Relaxed surfaces of TbRhTl (P-62m)

Miller indices refer to the conventional cell with roughly a = 7.6 Å, c = 3.9 Å. A slab's termination, or an adsorbate's site, needn't be the most stable one. Unless it was free, the lattice is the bulk crystal's, which may come from another functional.

A (11-21) slab (9 Rh, 9 Tb and 9 Tl atoms), relaxed in RPBE with the first 14 atoms held:
27
Lattice="8.7009 0 0 -1.7003 8.5331 0 0 0 22.278" pbc="T T F"
Tl 5.043 6.147 6.234
Rh 6.746 8.222 6.574
Tl 2.56 0.343 6.821
Tl -0.163 2.577 6.821
Tb 3.077 3.751 7.207
Tb 5.877 0.601 7.707
Tb -0.559 5.881 7.707
Rh 5.984 3.869 7.775
Rh 2.625 6.625 7.775
Rh 1.767 2.154 9.199
Tl 6.97 8.496 9.274
Tb 4.929 6.008 9.737
Tl 4.477 2.663 9.852
Tl 1.737 4.911 9.852
Tb 7.683 3.042 10.267
Tb 1.482 8.129 10.267
Rh 6.158 0.416 10.624
Rh -0.795 6.121 10.624
Rh 3.537 4.311 11.956
Tb 6.752 8.23 12.395
Tl 1.793 2.186 12.465
Tb 5.067 1.753 12.856
Rh 7.739 2.56 12.933
Tl 6.139 4.897 12.893
Tb 0.729 5.312 12.856
Tl 3.603 6.978 12.893
Rh 0.999 8.09 12.933

A (11-21) slab with C added as an adsorbate (1 C, 9 Rh, 9 Tb and 9 Tl atoms), relaxed in RPBE with the first 15 atoms held:
28
Lattice="8.7009 0 0 -1.7003 8.5331 0 0 0 22.278" pbc="T T F"
Rh 7.728 2.54 6.809
Rh 0.981 8.075 6.809
Tb 5.058 1.73 6.926
Tl 6.122 4.88 6.88
Tb 0.709 5.299 6.926
Tl 3.59 6.958 6.88
Tl 1.781 2.171 7.303
Tb 6.733 8.207 7.397
Rh 3.522 4.293 7.82
Rh 6.117 0.386 9.199
Rh -0.817 6.075 9.199
Tb 7.677 3.02 9.468
Tb 1.462 8.119 9.468
Tl 4.477 2.663 9.926
Tl 1.737 4.911 9.926
Tb 4.905 5.979 9.911
Tl 0.001 0.001 10.37
Rh 1.777 2.166 10.94
Rh 6.024 4.146 11.936
Rh 2.888 6.718 11.936
Tb 6.042 0.858 12.023
Tb -0.339 6.093 12.023
Tb 3.287 4.007 12.729
C 1.676 2.044 12.812
Rh 0.443 0.541 12.938
Tl 5.49 6.692 13.308
Tl 8.049 3.128 13.662
Tl 1.494 8.507 13.66

A (11-21) slab with C added as an adsorbate (1 C, 9 Rh, 9 Tb and 9 Tl atoms), relaxed in RPBE with the first 14 atoms held:
28
Lattice="8.7009 0 0 -1.7003 8.5331 0 0 0 22.278" pbc="T T F"
Tl 5.043 6.147 6.234
Rh 6.746 8.222 6.574
Tl 2.56 0.343 6.821
Tl -0.163 2.577 6.821
Tb 3.077 3.751 7.207
Tb 5.877 0.601 7.707
Tb -0.559 5.881 7.707
Rh 5.984 3.869 7.775
Rh 2.625 6.625 7.775
Rh 1.767 2.154 9.199
Tl 6.97 8.496 9.274
Tb 4.929 6.008 9.737
Tl 4.477 2.663 9.852
Tl 1.737 4.911 9.852
Tb 7.676 3.097 10.238
Tb 1.413 8.125 10.266
Rh 6.092 0.336 10.556
Rh -0.795 6.074 10.605
C 6.866 1.218 12.043
Rh 3.532 4.289 11.983
Tl 1.706 2.177 12.352
Tb 6.912 8.059 12.502
Tl 6.146 4.89 12.903
Tb 0.773 5.302 12.86
Rh 7.735 2.557 13.029
Rh 1.083 8.129 12.966
Tb 4.757 1.857 13.052
Tl 3.646 6.95 13.15

A (11-21) slab (9 Rh, 9 Tb and 9 Tl atoms), relaxed in RPBE with the first 15 atoms held:
27
Lattice="8.7009 0 0 -1.7003 8.5331 0 0 0 22.278" pbc="T T F"
Rh 7.728 2.54 6.809
Rh 0.981 8.075 6.809
Tb 5.058 1.73 6.926
Tl 6.122 4.88 6.88
Tb 0.709 5.299 6.926
Tl 3.59 6.958 6.88
Tl 1.781 2.171 7.303
Tb 6.733 8.207 7.397
Rh 3.522 4.293 7.82
Rh 6.117 0.386 9.199
Rh -0.817 6.075 9.199
Tb 7.677 3.02 9.468
Tb 1.462 8.119 9.468
Tl 4.477 2.663 9.926
Tl 1.737 4.911 9.926
Tb 4.897 5.97 9.993
Tl 0.04 0.049 10.468
Rh 1.837 2.239 10.801
Rh 6.012 3.918 11.992
Rh 2.668 6.662 11.992
Tb 5.928 0.629 12.052
Tb -0.542 5.937 12.052
Tb 3.155 3.845 12.626
Tl 2.638 0.356 12.955
Tl -0.166 2.657 12.955
Rh 6.822 8.315 13.17
Tl 5.122 6.244 13.514
